Relaxed structures from a DFT study of an N vacancy near the interface of SiO2 on the polar faces of GaN

They can include metastable forms and reference structures, such as a clean host or a free molecule. Learned potentials proposed many of the starting structures, and made any amorphous part.

A reaction's end (Ga79H7N74O73Si33, charge +2), relaxed in r2SCAN:
266
Lattice="11.4786 0 0 -0.4415 11.4701 0 0.483 -0.349 25.1699" pbc="T T T"
N 2.295 8.86 0.418
N 8.462 7.208 0.497
N 4.595 11.127 0.59
N 9.385 4.182 0.696
N 3.22 5.744 0.733
N 0.106 6.488 0.697
N 5.408 8.009 0.699
N 1.886 0.468 0.838
N 1 3.469 0.829
N 6.246 4.89 0.768
N 10.705 9.569 0.821
N 7.722 10.365 0.834
N 10.312 1.191 0.896
N 7.2 1.925 0.886
N 4.107 2.723 0.944
Ga 8.025 5.439 1.224
Ga 1.861 7.083 1.222
Ga 10.251 7.743 1.232
Ga 4.06 9.366 1.171
Ga 3.713 0.885 1.327
Ga 11.125 4.747 1.338
Ga 7.211 8.56 1.283
Ga 1.023 10.101 1.298
Ga 6.756 0.114 1.368
Ga 8.978 2.431 1.419
Ga 2.752 3.984 1.393
Ga 4.994 6.207 1.37
Ga 0.559 1.705 1.483
Ga 5.875 3.171 1.491
Ga 9.453 10.897 1.48
N 8.084 5.503 3.237
N 1.867 7.072 3.217
N 10.244 7.786 3.238
N 7.207 8.551 3.25
N 4.068 9.347 3.186
N 6.747 0.119 3.341
N 3.67 0.9 3.324
N 2.751 3.955 3.335
N 11.152 4.73 3.312
N 1.015 10.079 3.272
N 0.575 1.678 3.413
N 8.946 2.439 3.387
N 5.862 3.169 3.419
N 4.978 6.262 3.397
N 9.416 10.852 3.413
Ga 3.115 5.753 3.842
Ga 5.423 8.141 3.815
Ga 9.39 4.234 3.933
Ga 6.371 4.943 3.877
Ga 0.102 6.533 3.889
Ga 8.508 7.274 3.906
Ga 2.337 8.83 3.913
Ga 10.741 9.551 3.936
Ga 4.533 11.098 3.949
Ga 1.906 0.382 3.955
Ga 10.286 1.171 4.015
Ga 7.191 1.889 4.002
Ga 4.074 2.678 3.989
Ga 0.989 3.465 3.985
Ga 7.641 10.328 3.96
N 3.167 5.746 5.828
N 5.431 8.101 5.832
N 1.892 0.383 5.918
N 7.163 1.918 5.949
N 0.995 3.462 5.926
N 9.373 4.24 5.911
N 6.329 4.99 5.904
Ga 4.955 6.286 5.855
N 0.122 6.525 5.874
N 8.5 7.283 5.901
N 2.35 8.828 5.886
N 10.746 9.559 5.899
N 7.63 10.319 5.928
N 4.539 11.091 5.923
N 10.279 1.165 5.97
N 4.078 2.703 5.953
Ga 8.931 2.442 6.534
Ga 11.156 4.735 6.525
Ga 8.081 5.516 6.515
Ga 1.897 7.051 6.503
Ga 10.278 7.799 6.532
Ga 9.413 10.819 6.543
Ga 6.747 0.124 6.569
Ga 3.646 0.893 6.558
Ga 0.59 1.669 6.564
Ga 5.849 3.208 6.564
Ga 2.743 3.982 6.561
Ga 7.184 8.551 6.569
Ga 4.098 9.319 6.576
Ga 1.013 10.084 6.576
H 5.219 6.219 7.831
N 1.944 7.035 8.434
N 6.761 0.12 8.531
N 3.643 0.9 8.513
N 0.603 1.666 8.522
N 8.903 2.473 8.465
N 5.852 3.234 8.521
N 2.712 4.011 8.506
N 11.119 4.72 8.471
N 10.251 7.784 8.49
N 7.193 8.518 8.539
N 9.433 10.809 8.495
N 4.137 9.298 8.551
N 1.017 10.079 8.558
N 5.038 6.254 8.827
Ga 10.267 1.175 9.021
Ga 0.162 6.52 9.007
Ga 4.032 2.715 9.098
Ga 9.353 4.236 9.125
Ga 4.537 11.124 9.148
Ga 1.901 0.391 9.243
Ga 7.163 1.922 9.153
Ga 0.958 3.447 9.206
Ga 3.159 5.75 9.246
Ga 8.52 7.278 9.221
Ga 2.341 8.791 9.166
Ga 10.745 9.545 9.226
Ga 7.684 10.335 9.179
Ga 5.474 8.091 9.315
Ga 6.242 4.876 9.433
N 10.222 1.181 10.892
N 0.227 6.521 10.866
N 3.99 2.76 10.978
N 7.118 1.944 11.094
N 9.337 4.216 11.053
N 2.373 8.792 11.11
N 7.74 10.351 11.118
N 4.525 11.148 11.125
N 0.886 3.426 11.219
N 3.215 5.756 11.156
N 8.498 7.249 11.176
N 1.919 0.406 11.288
N 5.476 8.067 11.298
N 10.782 9.479 11.26
N 6.219 4.924 11.362
Ga 11.102 4.846 11.611
Ga 4.108 9.355 11.571
Ga 6.798 0.142 11.717
Ga 0.418 1.563 11.738
Ga 8.916 2.409 11.67
Ga 10.353 7.587 11.695
Ga 9.533 10.907 11.698
Ga 3.735 1.041 11.769
Ga 5.716 3.073 11.821
Ga 2.704 3.982 11.839
Ga 8.028 5.444 11.834
Ga 1.88 7.003 11.828
Ga 7.273 8.62 11.928
Ga 1.09 10.035 11.936
Ga 4.897 6.272 12.03
O 10.609 6.057 13.044
O 10.973 0.351 13.181
O 4.887 2.019 13.239
H 1.637 6.945 13.329
O 8.945 2.005 13.431
H 2.706 3.886 13.358
O 6.204 11.248 13.444
O 8.2 5.287 13.605
O 7.464 8.919 13.708
O 1.504 9.794 13.667
O 4.826 6.372 13.834
Si 9.834 0.946 14.266
Si 9.627 5.582 14.277
Si 7.099 10.338 14.427
O 8.517 11.128 14.731
Si 4.984 2.421 14.852
O 6.08 3.637 14.87
O 10.199 4.249 14.949
O 3.168 8.078 14.894
Si 2.41 9.508 14.961
O 3.586 10.641 14.96
Si 3.935 6.677 15.158
O 2.83 5.48 15.327
O 9.652 6.834 15.293
O 3.535 2.909 15.359
O 10.594 1.687 15.474
O 1.013 3.483 15.699
O 6.13 10.227 15.729
O 5.478 1.191 15.758
Si 10.923 3.208 15.953
Si 2.515 4.02 15.958
O 7.383 5.864 16.03
Si 4.766 11.073 15.997
Si 6.795 4.334 16.164
O 1.556 9.588 16.312
Si 8.536 6.96 16.452
O 4.783 6.807 16.565
O 7.928 3.32 16.697
O 8.21 8.539 16.654
O 10.518 9.888 16.854
O 5.63 4.459 17.289
O 10.368 3.367 17.478
O 2.648 4.118 17.538
Si 0.507 9.605 17.517
Si 9.042 9.664 17.496
O 4.243 10.804 17.497
O 8.126 10.985 17.679
Si 5.28 5.943 17.873
O 9.131 6.482 17.876
Si 8.834 3.216 18.051
O 0.537 8.172 18.294
O 0.921 10.8 18.548
O 6.617 6.438 18.691
O 8.588 1.83 18.821
Si 2.76 4.876 18.942
O 4.08 5.824 18.941
Si 4.89 -0.168 19.028
Si 8.023 0.329 18.991
O 9.398 9.207 19.016
O 6.432 0.29 19.141
O 8.367 4.371 19.096
Si 8.148 5.979 19.068
O 1.469 5.812 19.211
O 3.996 1.164 19.287
Si 1.002 7.312 19.59
O 2.911 3.67 19.984
O 4.048 10.054 20.01
Si 1.204 -0.127 20.075
O 2.275 8.062 20.244
O 1.646 1.416 20.291
Si 3.127 2.107 20.291
O 8.16 11.092 20.338
Si 9.441 10.115 20.367
O 8.606 6.629 20.466
O 10.709 11.104 20.511
O 11.244 7.154 20.65
Si 2.885 9.391 20.934
O 1.706 10.489 21.07
Si 9.781 7.378 21.289
O 9.475 8.959 21.487
O 3.959 2.199 21.677
O 5.37 0.042 22.304
O 3.258 8.945 22.468
Si 4.84 1.471 22.79
O 9.682 6.755 22.818
O 5.733 8.957 23.431
O 4.918 4.454 23.527
O 11.068 4.569 23.53
O 1.121 7.643 23.492
O 6.052 2.227 23.58
O 9.761 2.213 23.621
O 2.323 5.033 23.585
O 1.126 1.203 23.729
O 8.366 4.421 23.656
O 6.977 6.552 23.653
Ga 5.614 10.706 23.747
O 7.8 -0.243 23.794
O 4.28 6.902 23.802
O 8.313 8.628 23.835
Si 2.279 8.709 23.751
O 9.927 10.639 23.824
O 3.714 1.003 23.94
Ga 6.607 3.993 23.947
Ga 0.75 5.898 23.889
Si 8.536 7.043 23.918
O 1.612 10.196 23.871
Si 9.796 3.754 24.034
Ga 10.86 0.886 24.076
Si 3.777 5.379 24.09
Si 5.739 7.547 24.081
Si 2.311 0.275 24.238
Si 8.454 10.167 24.225
H 7.661 1.537 25.028
H 1.481 3.061 24.974
H 11.132 9.346 24.973
H 4.677 2.39 25.098

A reaction's end (Ga79H7N74O73Si33, charge +2), relaxed in r2SCAN:
266
Lattice="11.4786 0 0 -0.4415 11.4701 0 0.483 -0.349 25.1699" pbc="T T T"
N 2.294 8.863 0.439
N 8.45 7.213 0.511
N 4.586 11.126 0.603
N 9.373 4.194 0.713
N 3.212 5.748 0.721
N 0.111 6.495 0.714
N 5.401 8.024 0.686
N 6.239 4.895 0.756
N 10.701 9.577 0.827
N 7.714 10.366 0.847
N 1.88 0.474 0.85
N 10.308 1.197 0.91
N 7.187 1.937 0.9
N 1.004 3.48 0.851
N 4.099 2.737 0.97
Ga 8.004 5.445 1.25
Ga 10.247 7.749 1.233
Ga 4.063 9.362 1.205
Ga 3.71 0.895 1.335
Ga 11.12 4.754 1.344
Ga 1.872 7.079 1.254
Ga 7.186 8.563 1.307
Ga 1.02 10.104 1.308
Ga 6.749 0.123 1.374
Ga 8.969 2.436 1.422
Ga 2.755 4.012 1.433
Ga 4.986 6.219 1.361
Ga 0.556 1.715 1.494
Ga 5.869 3.195 1.516
Ga 9.446 10.9 1.489
N 10.245 7.79 3.241
N 4.082 9.33 3.222
N 6.742 0.133 3.349
N 3.669 0.904 3.333
N 11.145 4.736 3.318
N 8.05 5.507 3.274
N 4.973 6.271 3.318
N 1.888 7.059 3.253
N 7.175 8.552 3.277
N 1.01 10.083 3.281
N 0.573 1.69 3.424
N 8.94 2.442 3.39
N 5.857 3.2 3.444
N 2.759 3.991 3.376
N 9.407 10.854 3.424
Ga 9.381 4.237 3.913
Ga 6.29 5.005 3.942
Ga 3.202 5.784 3.941
Ga 0.112 6.537 3.889
Ga 8.501 7.291 3.889
Ga 5.4 8.066 3.911
Ga 2.338 8.831 3.918
Ga 10.736 9.553 3.937
Ga 4.532 11.092 3.948
Ga 1.903 0.388 3.953
Ga 10.281 1.177 4.015
Ga 7.179 1.908 4.002
Ga 4.072 2.688 3.995
Ga 0.994 3.484 3.987
Ga 7.623 10.329 3.961
N 1.885 0.39 5.92
N 0.99 3.471 5.931
N 9.38 4.237 5.908
N 6.294 5.011 5.942
N 3.225 5.772 5.903
N 0.114 6.532 5.881
N 8.498 7.301 5.9
N 5.414 8.058 5.903
N 2.338 8.84 5.893
N 10.735 9.56 5.906
N 7.621 10.326 5.934
N 4.535 11.101 5.926
N 10.273 1.171 5.976
N 7.163 1.926 5.954
N 4.076 2.706 5.963
Ga 8.066 5.516 6.346
Ga 3.64 0.901 6.548
Ga 8.926 2.446 6.534
Ga 2.744 4.001 6.547
Ga 11.157 4.744 6.521
Ga 1.897 7.052 6.489
Ga 10.268 7.801 6.536
Ga 9.403 10.824 6.534
Ga 6.74 0.135 6.561
Ga 0.587 1.678 6.553
Ga 5.85 3.218 6.559
Ga 4.97 6.29 6.569
Ga 7.166 8.559 6.569
Ga 4.096 9.325 6.561
Ga 1.003 10.091 6.565
N 1.913 7.056 8.426
N 6.755 0.145 8.53
N 3.634 0.914 8.511
N 0.595 1.673 8.518
N 8.9 2.498 8.474
N 5.852 3.262 8.528
N 2.703 4.017 8.499
N 11.107 4.726 8.476
N 10.214 7.78 8.508
N 4.112 9.325 8.547
N 9.418 10.818 8.491
N 4.998 6.277 8.555
N 7.189 8.521 8.553
N 0.989 10.092 8.554
Ga 10.263 1.183 9.004
Ga 0.145 6.53 8.99
Ga 7.156 1.954 9.144
Ga 4.032 2.734 9.073
Ga 9.321 4.281 9.102
Ga 2.316 8.807 9.137
Ga 4.532 11.142 9.125
Ga 1.893 0.397 9.224
Ga 0.963 3.453 9.179
Ga 3.181 5.778 9.164
Ga 8.478 7.228 9.221
Ga 5.43 8.049 9.213
Ga 10.721 9.545 9.211
Ga 7.667 10.346 9.157
Ga 6.2 4.985 9.319
N 10.254 1.142 10.881
N 0.189 6.531 10.856
N 4.004 2.771 10.958
N 9.512 4.057 11.039
N 7.123 1.986 11.099
N 3.147 5.778 11.086
N 2.346 8.809 11.087
N 7.724 10.424 11.104
N 4.522 11.171 11.112
N 0.936 3.406 11.209
N 8.444 7.329 11.232
N 5.441 8.078 11.241
N 1.926 0.402 11.285
N 6.116 4.998 11.317
N 10.769 9.462 11.26
Ga 4.082 9.379 11.5
H 8.891 4.595 11.623
Ga 11.206 4.834 11.611
Ga 6.769 0.191 11.719
Ga 3.731 1.056 11.749
Ga 0.438 1.556 11.719
Ga 8.938 2.301 11.677
Ga 10.328 7.584 11.701
Ga 9.541 10.889 11.693
Ga 5.711 3.11 11.796
Ga 2.728 3.99 11.801
Ga 1.84 7.034 11.785
Ga 7.196 8.755 11.884
Ga 1.076 10.04 11.935
Ga 4.741 6.333 11.973
Ga 7.538 5.918 12.107
O 10.609 5.998 13.027
O 10.975 0.315 13.182
O 4.888 2.026 13.219
H 2.776 3.974 13.323
H 1.639 6.937 13.294
O 8.952 1.961 13.447
O 6.211 11.277 13.446
O 8.226 5.144 13.527
O 7.389 8.914 13.686
O 1.482 9.767 13.664
O 4.855 6.372 13.79
Si 9.845 0.9 14.274
Si 9.637 5.524 14.252
Si 7.076 10.34 14.43
O 8.518 11.084 14.737
Si 4.97 2.41 14.833
O 6.072 3.623 14.864
O 3.191 8.07 14.854
Si 2.402 9.486 14.948
O 10.166 4.203 14.956
O 3.561 10.636 14.958
Si 3.953 6.67 15.129
O 9.599 6.81 15.216
O 3.518 2.903 15.33
O 2.845 5.475 15.287
O 10.612 1.65 15.476
O 5.452 1.185 15.75
O 1.002 3.495 15.68
O 6.106 10.226 15.727
Si 2.512 4.022 15.935
Si 10.925 3.173 15.956
O 7.378 5.827 15.973
Si 4.739 11.067 15.999
Si 6.789 4.301 16.165
O 1.556 9.522 16.304
Si 8.52 6.931 16.418
O 4.803 6.785 16.533
O 8.209 8.511 16.627
O 7.927 3.293 16.694
O 10.522 9.852 16.848
O 5.631 4.44 17.29
O 10.369 3.334 17.476
O 2.651 4.134 17.511
Si 0.513 9.575 17.516
Si 9.042 9.634 17.483
O 4.219 10.792 17.497
O 8.13 10.959 17.663
O 9.135 6.436 17.825
Si 5.286 5.932 17.859
Si 8.834 3.188 18.051
O 0.533 8.156 18.313
O 0.936 10.787 18.521
O 6.635 6.428 18.654
O 8.584 1.801 18.813
Si 2.766 4.87 18.93
O 4.085 5.824 18.922
Si 4.885 -0.187 19.03
Si 8.021 0.297 18.979
Si 8.164 5.961 19.046
O 9.381 9.169 19.002
O 6.431 0.258 19.117
O 8.371 4.352 19.086
O 1.474 5.798 19.208
O 4.006 1.153 19.289
Si 1.009 7.295 19.607
O 2.923 3.652 19.953
O 4.044 10.039 20.014
Si 1.206 -0.144 20.052
O 1.648 1.399 20.27
Si 3.13 2.093 20.29
O 2.287 8.041 20.252
Si 9.441 10.088 20.35
O 8.155 11.059 20.324
O 8.628 6.619 20.433
O 10.704 11.086 20.46
O 11.254 7.127 20.666
Si 2.882 9.377 20.945
O 1.692 10.467 21.054
Si 9.786 7.359 21.295
O 9.489 8.943 21.476
O 3.946 2.193 21.68
O 5.355 0.045 22.319
O 3.251 8.944 22.477
Si 4.832 1.477 22.803
O 9.661 6.744 22.818
O 5.736 8.962 23.404
O 4.916 4.469 23.514
O 1.117 7.651 23.507
O 6.046 2.236 23.581
O 9.76 2.225 23.638
O 11.064 4.582 23.553
O 2.321 5.039 23.564
O 1.12 1.203 23.737
O 8.362 4.427 23.652
O 6.969 6.561 23.653
O 7.787 -0.242 23.81
O 4.27 6.913 23.801
O 8.322 8.633 23.835
Si 2.282 8.709 23.772
Ga 5.601 10.703 23.761
O 9.915 10.651 23.83
Ga 0.758 5.902 23.909
Si 8.525 7.046 23.93
O 1.623 10.202 23.88
O 3.706 1.02 23.956
Si 9.788 3.768 24.049
Ga 6.6 4.003 23.957
Ga 10.854 0.894 24.092
Si 3.771 5.385 24.086
Si 5.731 7.56 24.077
Si 8.445 10.17 24.238
Si 2.308 0.282 24.253
H 7.641 1.555 25.042
H 1.501 3.076 24.996
H 11.128 9.355 24.98
H 4.659 2.419 25.123

A reaction's end (Ga79H7N74O73Si33, charge +2), relaxed in r2SCAN:
266
Lattice="11.4786 0 0 -0.4415 11.4701 0 0.483 -0.349 25.1699" pbc="T T T"
N 2.298 8.847 0.427
N 8.458 7.199 0.5
N 4.588 11.101 0.576
N 9.385 4.18 0.693
N 3.217 5.74 0.699
N 0.114 6.479 0.698
N 5.409 8.013 0.666
N 1.875 0.455 0.835
N 1.002 3.462 0.824
N 6.244 4.872 0.781
N 10.705 9.557 0.816
N 7.727 10.342 0.839
N 10.317 1.176 0.885
N 7.183 1.928 0.933
N 4.117 2.722 0.996
Ga 8.023 5.434 1.228
Ga 1.872 7.067 1.24
Ga 10.252 7.731 1.23
Ga 4.064 9.341 1.192
Ga 6.751 0.088 1.335
Ga 3.709 0.864 1.292
Ga 11.126 4.742 1.335
Ga 4.984 6.217 1.34
Ga 7.196 8.54 1.302
Ga 1.023 10.084 1.296
Ga 8.991 2.424 1.391
Ga 2.747 4.006 1.39
Ga 0.56 1.699 1.479
Ga 9.455 10.883 1.479
Ga 5.877 3.189 1.566
N 8.077 5.5 3.239
N 1.893 7.044 3.239
N 10.251 7.774 3.237
N 4.083 9.313 3.21
N 6.745 0.08 3.31
N 3.66 0.857 3.293
N 2.734 3.994 3.333
N 11.142 4.726 3.306
N 4.967 6.272 3.295
N 7.184 8.52 3.273
N 1.012 10.06 3.27
N 0.586 1.675 3.409
N 8.978 2.432 3.357
N 9.414 10.84 3.412
N 5.859 3.184 3.559
Ga 1.897 0.356 3.949
Ga 7.265 1.812 3.915
Ga 3.963 2.642 3.902
Ga 9.382 4.233 3.925
Ga 6.331 5.081 3.895
Ga 3.202 5.774 3.933
Ga 0.119 6.524 3.888
Ga 8.516 7.269 3.912
Ga 5.402 8.061 3.914
Ga 2.34 8.813 3.917
Ga 10.74 9.536 3.935
Ga 4.534 11.068 3.938
Ga 10.303 1.157 4.011
Ga 0.979 3.474 3.982
Ga 7.637 10.292 3.956
Ga 5.836 3.158 5.82
N 1.888 0.373 5.912
N 7.205 1.866 5.885
N 4.019 2.671 5.892
N 0.993 3.46 5.921
N 9.377 4.229 5.9
N 6.316 5.008 5.916
N 3.236 5.755 5.892
N 0.126 6.519 5.872
N 8.502 7.266 5.908
N 5.42 8.036 5.899
N 2.346 8.825 5.887
N 10.74 9.551 5.897
N 7.629 10.309 5.923
N 4.541 11.086 5.912
N 10.282 1.159 5.965
Ga 8.941 2.44 6.527
Ga 11.157 4.734 6.522
Ga 8.082 5.494 6.515
Ga 1.907 7.039 6.498
Ga 10.277 7.79 6.533
Ga 9.41 10.812 6.541
Ga 6.745 0.105 6.566
Ga 3.641 0.873 6.551
Ga 0.593 1.667 6.56
Ga 2.738 3.999 6.553
Ga 4.976 6.269 6.581
Ga 7.177 8.54 6.57
Ga 4.104 9.306 6.568
Ga 1.009 10.075 6.573
H 5.992 3.566 7.758
N 1.933 7.048 8.431
N 6.76 0.143 8.524
N 3.642 0.914 8.503
N 0.6 1.674 8.518
N 8.898 2.486 8.455
N 2.704 4.018 8.497
N 11.115 4.728 8.467
N 10.247 7.791 8.491
N 7.193 8.532 8.54
N 4.124 9.323 8.544
N 9.426 10.818 8.493
N 5.006 6.275 8.559
N 1.007 10.091 8.554
N 5.86 3.287 8.723
Ga 10.267 1.182 9.02
Ga 0.16 6.529 9.006
Ga 3.993 2.724 9.103
Ga 9.347 4.253 9.122
Ga 4.536 11.137 9.143
Ga 1.896 0.398 9.241
Ga 7.192 1.921 9.182
Ga 0.953 3.458 9.202
Ga 3.193 5.777 9.204
Ga 8.514 7.288 9.22
Ga 5.446 8.053 9.235
Ga 2.331 8.803 9.155
Ga 10.739 9.552 9.224
Ga 7.676 10.339 9.178
Ga 6.181 5.056 9.451
N 10.216 1.197 10.89
N 0.221 6.531 10.865
N 3.98 2.769 10.977
N 9.328 4.231 11.049
N 7.117 1.959 11.11
N 3.224 5.772 11.122
N 2.366 8.806 11.098
N 7.733 10.369 11.117
N 4.525 11.163 11.118
N 0.882 3.438 11.216
N 8.498 7.265 11.178
N 5.47 8.064 11.248
N 1.919 0.417 11.286
N 10.779 9.493 11.259
N 6.204 4.977 11.37
Ga 4.112 9.359 11.522
Ga 11.097 4.858 11.61
Ga 6.792 0.157 11.726
Ga 0.416 1.574 11.735
Ga 8.916 2.426 11.682
Ga 10.351 7.601 11.695
Ga 9.527 10.919 11.696
Ga 3.735 1.052 11.775
Ga 5.708 3.104 11.803
Ga 2.701 4.007 11.825
Ga 8.024 5.466 11.837
Ga 1.883 7.012 11.804
Ga 7.257 8.63 11.907
Ga 1.089 10.045 11.936
Ga 4.879 6.306 12.038
O 10.609 6.064 13.046
O 10.971 0.363 13.178
O 4.886 2.04 13.231
H 2.713 3.943 13.347
H 1.666 6.94 13.31
O 8.947 2.016 13.439
O 6.195 11.275 13.452
O 8.204 5.281 13.604
O 7.43 8.929 13.691
O 1.496 9.799 13.667
O 4.803 6.402 13.84
Si 9.832 0.95 14.268
Si 9.628 5.585 14.279
Si 7.087 10.348 14.423
O 8.514 11.127 14.721
Si 4.98 2.434 14.846
O 6.076 3.65 14.87
O 3.139 8.086 14.927
O 10.203 4.255 14.954
Si 2.397 9.523 14.967
O 3.579 10.65 14.962
Si 3.919 6.691 15.173
O 3.529 2.919 15.348
O 2.821 5.487 15.345
O 9.646 6.839 15.292
O 10.59 1.688 15.48
O 1.011 3.482 15.713
O 6.123 10.238 15.73
O 5.471 1.204 15.752
Si 10.92 3.209 15.96
Si 2.513 4.022 15.968
O 7.378 5.871 16.03
Si 4.76 11.086 15.998
Si 6.79 4.341 16.166
O 1.542 9.625 16.315
Si 8.532 6.965 16.454
O 4.777 6.814 16.574
O 7.923 3.324 16.699
O 8.205 8.544 16.657
O 10.508 9.899 16.86
O 5.627 4.465 17.292
O 10.362 3.368 17.483
O 2.658 4.107 17.549
Si 0.498 9.621 17.524
Si 9.034 9.669 17.501
O 4.237 10.826 17.501
O 8.114 10.987 17.685
Si 5.276 5.947 17.88
O 9.127 6.485 17.877
Si 8.828 3.219 18.054
O 0.537 8.184 18.294
O 0.908 10.813 18.559
O 6.614 6.444 18.695
O 8.582 1.833 18.825
Si 2.759 4.876 18.949
Si 4.883 -0.156 19.035
Si 8.016 0.332 18.998
O 4.08 5.822 18.95
O 9.394 9.213 19.021
O 8.361 4.374 19.099
Si 8.145 5.982 19.07
O 6.426 0.297 19.153
O 1.467 5.817 19.201
O 3.993 1.176 19.308
Si 1.001 7.317 19.587
O 2.902 3.676 20.002
O 4.04 10.061 20.011
Si 1.197 -0.122 20.089
O 2.275 8.063 20.244
O 1.642 1.419 20.313
Si 3.122 2.114 20.314
O 8.154 11.094 20.346
Si 9.437 10.117 20.374
O 8.606 6.63 20.468
O 10.702 11.11 20.527
O 11.243 7.156 20.647
Si 2.881 9.392 20.936
O 1.699 10.486 21.077
Si 9.782 7.378 21.291
O 9.473 8.958 21.49
O 3.948 2.205 21.705
O 5.36 0.052 22.314
O 3.259 8.946 22.468
Si 4.83 1.474 22.816
O 9.684 6.75 22.82
O 5.75 8.943 23.368
O 4.93 4.461 23.511
O 11.071 4.562 23.53
O 2.327 5.025 23.549
O 1.127 7.634 23.493
O 6.04 2.221 23.623
O 9.757 2.206 23.63
O 6.978 6.538 23.648
O 1.124 1.189 23.714
O 8.365 4.414 23.656
Ga 5.605 10.679 23.733
O 7.787 -0.252 23.831
O 4.278 6.905 23.781
O 8.309 8.617 23.831
Si 2.287 8.696 23.754
O 9.917 10.63 23.816
Ga 0.759 5.888 23.888
Si 8.535 7.033 23.919
O 1.617 10.183 23.873
O 3.71 1.004 23.971
Si 9.797 3.751 24.032
Ga 6.607 3.989 23.962
Ga 10.859 0.872 24.063
Si 3.776 5.378 24.063
Si 5.742 7.547 24.054
Si 2.304 0.263 24.238
Si 8.45 10.152 24.231
H 1.483 3.055 24.969
H 11.133 9.331 24.969
H 7.598 1.577 25.075
H 4.739 2.408 25.152
